Relaxed crystal structures

AgAuHg (P3m1), relaxed in r2SCAN+rVV10:
{"group": "P3m1", "cell": {"a": 3.006, "c": 7.103}, "sites": [["Hg", "1a", 0, 0, 0], ["Ag", "1b", "1/3", "2/3", 0.3359], ["Au", "1c", "2/3", "1/3", 0.6549]]}

HgCdZn (P3m1), relaxed in r2SCAN+rVV10:
{"group": "P3m1", "cell": {"a": 3.223, "c": 6.617}, "sites": [["Hg", "1a", 0, 0, 0], ["Zn", "1b", "1/3", "2/3", 0.3164], ["Cd", "1c", "2/3", "1/3", 0.637]]}

AuHgCd (P3m1), relaxed in r2SCAN+rVV10:
{"group": "P3m1", "cell": {"a": 3.249, "c": 6.71}, "sites": [["Hg", "1a", 0, 0, 0], ["Au", "1b", "1/3", "2/3", 0.3332], ["Cd", "1c", "2/3", "1/3", 0.6472]]}

HgCdZn (I4mm), relaxed in r2SCAN+rVV10:
{"group": "I4mm", "cell": {"a": 3.795, "c": 8.264}, "sites": [["Hg", "2a", 0, 0, 0], ["Zn", "2a", 0, 0, 0.3311], ["Cd", "2a", 0, 0, 0.6627]]}

MgHgSn (F-43m), relaxed in r2SCAN+rVV10:
{"group": "F-43m", "cell": {"a": 6.765}, "sites": [["Sn", "4a", 0, 0, 0], ["Hg", "4c", 0.25, 0.25, 0.25], ["Mg", "4d", 0.75, 0.75, 0.75]]}

HgCdGa (I4mm), relaxed in r2SCAN+rVV10:
{"group": "I4mm", "cell": {"a": 3.969, "c": 8.134}, "sites": [["Hg", "2a", 0, 0, 0], ["Ga", "2a", 0, 0, 0.3304], ["Cd", "2a", 0, 0, 0.6605]]}

AgHgCd (I4mm), relaxed in r2SCAN+rVV10:
{"group": "I4mm", "cell": {"a": 3.578, "c": 9.22}, "sites": [["Hg", "2a", 0, 0, 0], ["Ag", "2a", 0, 0, 0.3321], ["Cd", "2a", 0, 0, 0.6744]]}

CuHgZn (Imma), relaxed in r2SCAN+rVV10:
{"group": "Imma", "cell": {"a": 5.051, "b": 5.077, "c": 7.091}, "sites": [["Hg", "4e", 0, 0.25, 0.3719], ["Cu", "4a", 0, 0, 0], ["Zn", "4d", 0.25, 0.25, 0.75]]}

AgHgZn (I4mm), relaxed in r2SCAN+rVV10:
{"group": "I4mm", "cell": {"a": 3.381, "c": 9.158}, "sites": [["Ag", "2a", 0, 0, 0], ["Hg", "2a", 0, 0, 0.3158], ["Zn", "2a", 0, 0, 0.6452]]}

MgHgCd (I4mm), relaxed in r2SCAN+rVV10:
{"group": "I4mm", "cell": {"a": 3.772, "c": 8.798}, "sites": [["Hg", "2a", 0, 0, 0], ["Mg", "2a", 0, 0, 0.3357], ["Cd", "2a", 0, 0, 0.6665]]}

HgCdZn (I4mm), relaxed in r2SCAN:
{"group": "I4mm", "cell": {"a": 3.857, "c": 8.25}, "sites": [["Hg", "2a", 0, 0, 0], ["Zn", "2a", 0, 0, 0.3304], ["Cd", "2a", 0, 0, 0.6613]]}

HgCdZn (Ama2), relaxed in r2SCAN+rVV10:
{"group": "Ama2", "cell": {"a": 5.743, "b": 4.895, "c": 8.469}, "sites": [["Hg", "4b", 0.25, 0.1868, 0], ["Zn", "4b", 0.25, 0.1831, 0.3344], ["Cd", "4b", 0.25, 0.186, 0.6682]]}

HgCdZn (Fmmm), relaxed in r2SCAN+rVV10:
{"group": "Fmmm", "cell": {"a": 9.97, "b": 9.521, "c": 4.985}, "sites": [["Hg", "8g", 0.148, 0, 0], ["Cd", "8h", 0, 0.3447, 0], ["Zn", "8f", 0.25, 0.25, 0.25]]}

HgCdZn (C2/c), relaxed in r2SCAN+rVV10:
{"group": "C2/c", "cell": {"a": 22.636, "b": 4.359, "c": 4.958, "beta": 90.38}, "sites": [["Hg", "8f", 0.1366, 0.2391, 0.3932], ["Cd", "8f", 0.0454, 0.2505, 0.9641], ["Zn", "8f", 0.2392, 0.4981, 0.1239]]}
